Relaxed crystal structures

Bi4I (C2/m), relaxed in r2SCAN+D4:
{"group": "C2/m", "cell": {"a": 26.242, "b": 4.416, "c": 13.395, "beta": 103.32}, "sites": [["Bi", "4i", 0.0144, 0, 0.1173], ["Bi", "4i", 0.0804, 0, 0.3848], ["Bi", "4i", 0.1129, 0, 0.6177], ["Bi", "4i", 0.2109, 0, 0.1295], ["Bi", "4i", 0.3417, 0, 0.6296], ["Bi", "4i", 0.3689, 0, 0.8614], ["Bi", "4i", 0.4374, 0, 0.1329], ["Bi", "4i", 0.4648, 0, 0.3673], ["I", "4i", 0.1801, 0, 0.8929], ["I", "4i", 0.2686, 0, 0.362]]}

BiI (C2/m), relaxed in r2SCAN+D4:
{"group": "C2/m", "cell": {"a": 14.941, "b": 4.377, "c": 10.675, "beta": 108.23}, "sites": [["Bi", "4i", 0.1781, 0, 0.9905], ["Bi", "4i", 0.2061, 0, 0.2873], ["I", "4i", 0.8624, 0, 0.3791], ["I", "4i", 0.5503, 0, 0.2251]]}

Bi2IBr (C2/m), relaxed in r2SCAN+D4:
{"group": "C2/m", "cell": {"a": 14.051, "b": 4.312, "c": 10.745, "beta": 106.89}, "sites": [["Bi", "4i", 0.173, 0, 0.9892], ["Bi", "4i", 0.1938, 0, 0.2806], ["I", "4i", 0.8587, 0, 0.3761], ["Br", "4i", 0.5463, 0, 0.2177]]}

Bi2IBr (C2/m), relaxed in r2SCAN+D4:
{"group": "C2/m", "cell": {"a": 14.543, "b": 4.324, "c": 10.297, "beta": 110.02}, "sites": [["Bi", "4i", 0.176, 0, 0.9937], ["Bi", "4i", 0.225, 0, 0.3067], ["Br", "4i", 0.87, 0, 0.3717], ["I", "4i", 0.5628, 0, 0.2507]]}

Li2YBiI6 (P21/m), relaxed in r2SCAN+D4:
{"group": "P2_1/m", "cell": {"a": 13.087, "b": 4.409, "c": 14.712, "beta": 117.61}, "sites": [["Bi", "2e", 0.0281, 0.25, 0.9404], ["I", "2e", 0.2794, 0.25, 0.0822], ["I", "2e", 0.1158, 0.75, 0.7727], ["I", "2e", 0.7924, 0.25, 0.7068], ["I", "2e", 0.4242, 0.25, 0.8546], ["I", "2e", 0.5311, 0.25, 0.3751], ["I", "2e", 0.1559, 0.25, 0.5456], ["Y", "2e", 0.2943, 0.75, 0.7008], ["Li", "2e", 0.3861, 0.75, 0.2341], ["Li", "2e", 0.8777, 0.75, 0.6594]]}

BiAl2I7 (P21/m), relaxed in r2SCAN+D4:
{"group": "P2_1/m", "cell": {"a": 13.063, "b": 4.181, "c": 15.99, "beta": 94.88}, "sites": [["Bi", "2e", 0.0156, 0.25, 0.9345], ["I", "2e", 0.2326, 0.25, 0.9737], ["I", "2e", 0.4957, 0.75, 0.8825], ["I", "2e", 0.762, 0.25, 0.7894], ["I", "2e", -0.0017, 0.75, 0.6838], ["I", "2e", 0.2861, 0.25, 0.7154], ["I", "2e", 0.5241, 0.75, 0.6161], ["I", "2e", 0.7858, 0.25, 0.5217], ["Al", "2e", 0.4183, 0.75, 0.7365], ["Al", "2e", 0.8651, 0.25, 0.6673]]}

Li2YBiI6 (P21/m), relaxed in r2SCAN+D4:
{"group": "P2_1/m", "cell": {"a": 12.968, "b": 4.395, "c": 14.908, "beta": 116.91}, "sites": [["Bi", "2e", 0.0458, 0.25, 0.0806], ["I", "2e", 0.2668, 0.25, 0.0736], ["I", "2e", 0.1127, 0.75, 0.7754], ["I", "2e", 0.7778, 0.25, 0.6851], ["I", "2e", 0.4255, 0.25, 0.8574], ["I", "2e", 0.5289, 0.25, 0.3688], ["I", "2e", 0.157, 0.25, 0.5531], ["Y", "2e", 0.2943, 0.75, 0.7054], ["Li", "2e", 0.3854, 0.75, 0.2396], ["Li", "2e", 0.8739, 0.75, 0.6507]]}

Li2YBiI6 (P21/m), relaxed in r2SCAN+D4:
{"group": "P2_1/m", "cell": {"a": 13.007, "b": 4.359, "c": 14.356, "beta": 115.66}, "sites": [["Bi", "2e", 0.0484, 0.25, 0.0843], ["I", "2e", 0.2668, 0.25, 0.0678], ["I", "2e", 0.1125, 0.75, 0.7776], ["I", "2e", 0.773, 0.25, 0.6849], ["I", "2e", 0.4295, 0.25, 0.8546], ["I", "2e", 0.5321, 0.25, 0.3802], ["I", "2e", 0.1631, 0.25, 0.5437], ["Y", "2e", 0.2854, 0.75, 0.7039], ["Li", "2e", 0.3691, 0.75, 0.2175], ["Li", "2e", 0.68, 0.75, 0.5569]]}

Li2LuBiI6 (P21/m), relaxed in r2SCAN+D4:
{"group": "P2_1/m", "cell": {"a": 12.945, "b": 4.31, "c": 14.348, "beta": 115.55}, "sites": [["Bi", "2e", 0.0481, 0.25, 0.0848], ["I", "2e", 0.2673, 0.25, 0.0682], ["I", "2e", 0.1133, 0.75, 0.7756], ["I", "2e", 0.7723, 0.25, 0.6834], ["I", "2e", 0.4253, 0.25, 0.8522], ["I", "2e", 0.5347, 0.25, 0.3786], ["I", "2e", 0.1641, 0.25, 0.5479], ["Lu", "2e", 0.285, 0.75, 0.7044], ["Li", "2e", 0.3711, 0.75, 0.2193], ["Li", "2e", 0.6813, 0.75, 0.5535]]}

Li2GdBiI6 (P21/m), relaxed in r2SCAN+D4:
{"group": "P2_1/m", "cell": {"a": 13.032, "b": 4.383, "c": 14.356, "beta": 115.66}, "sites": [["Bi", "2e", 0.0486, 0.25, 0.0841], ["I", "2e", 0.2668, 0.25, 0.0677], ["I", "2e", 0.1125, 0.75, 0.7791], ["I", "2e", 0.7734, 0.25, 0.6857], ["I", "2e", 0.4313, 0.25, 0.8557], ["I", "2e", 0.5307, 0.25, 0.381], ["I", "2e", 0.1624, 0.25, 0.5418], ["Gd", "2e", 0.2856, 0.75, 0.7036], ["Li", "2e", 0.3682, 0.75, 0.2163], ["Li", "2e", 0.6792, 0.75, 0.559]]}

Li2YBiI6 (Pm), relaxed in r2SCAN+D4:
{"group": "Pm", "cell": {"a": 13.022, "b": 4.375, "c": 14.64, "beta": 116.49}, "sites": [["Bi", "1a", 0.047, 0, 0.0825], ["Bi", "1b", 0.9564, 0.5, 0.9177], ["I", "1a", 0.2785, 0, 0.0989], ["I", "1b", 0.75, 0.5, 0.9546], ["I", "1b", 0.1366, 0.5, 0.8159], ["I", "1a", 0.8955, 0, 0.2554], ["I", "1a", 0.7742, 0, 0.7019], ["I", "1b", 0.2228, 0.5, 0.3332], ["I", "1a", 0.4454, 0, 0.8854], ["I", "1b", 0.5821, 0.5, 0.1749], ["I", "1a", 0.5332, 0, 0.4013], ["I", "1b", 0.4771, 0.5, 0.6519], ["I", "1a", 0.1654, 0, 0.5816], ["I", "1b", 0.8419, 0.5, 0.4853], ["Y", "1b", 0.3041, 0.5, 0.7353], ["Y", "1a", 0.7193, 0, 0.328], ["Li", "1b", 0.376, 0.5, 0.2497], ["Li", "1a", 0.6268, 0, 0.7943], ["Li", "1b", 0.6681, 0.5, 0.5774], ["Li", "1a", 0.1323, 0, 0.3738]]}

Li2LaBiI6 (P21/m), relaxed in r2SCAN:
{"group": "P2_1/m", "cell": {"a": 13.255, "b": 4.546, "c": 14.573, "beta": 115.7}, "sites": [["Bi", "2e", 0.0467, 0.25, 0.0818], ["I", "2e", 0.2641, 0.25, 0.0702], ["I", "2e", 0.1175, 0.75, 0.7877], ["I", "2e", 0.7753, 0.25, 0.6893], ["I", "2e", 0.4412, 0.25, 0.8568], ["I", "2e", 0.5253, 0.25, 0.3833], ["I", "2e", 0.1644, 0.25, 0.5365], ["La", "2e", 0.2886, 0.75, 0.7028], ["Li", "2e", 0.3626, 0.75, 0.2128], ["Li", "2e", 0.6815, 0.75, 0.572]]}

Li2YBiI6 (P21/m), relaxed in r2SCAN+D4:
{"group": "P2_1/m", "cell": {"a": 13.22, "b": 4.374, "c": 14.276, "beta": 117.88}, "sites": [["Bi", "2e", 0.022, 0.25, 0.9337], ["I", "2e", 0.2761, 0.25, 0.0685], ["I", "2e", 0.1153, 0.75, 0.7671], ["I", "2e", 0.7796, 0.25, 0.7043], ["I", "2e", 0.4307, 0.25, 0.8505], ["I", "2e", 0.5358, 0.25, 0.3886], ["I", "2e", 0.1618, 0.25, 0.5306], ["Y", "2e", 0.2847, 0.75, 0.6961], ["Li", "2e", 0.3701, 0.75, 0.2104], ["Li", "2e", 0.6841, 0.75, 0.5657]]}

Li2YBiI6 (P21/m), relaxed in r2SCAN:
{"group": "P2_1/m", "cell": {"a": 13.342, "b": 4.403, "c": 14.435, "beta": 118.05}, "sites": [["Bi", "2e", 0.0222, 0.25, 0.9348], ["I", "2e", 0.2742, 0.25, 0.0699], ["I", "2e", 0.1197, 0.75, 0.7676], ["I", "2e", 0.78, 0.25, 0.7042], ["I", "2e", 0.4319, 0.25, 0.8481], ["I", "2e", 0.5361, 0.25, 0.3886], ["I", "2e", 0.1639, 0.25, 0.532], ["Y", "2e", 0.2863, 0.75, 0.6958], ["Li", "2e", 0.3691, 0.75, 0.2117], ["Li", "2e", 0.6861, 0.75, 0.5667]]}
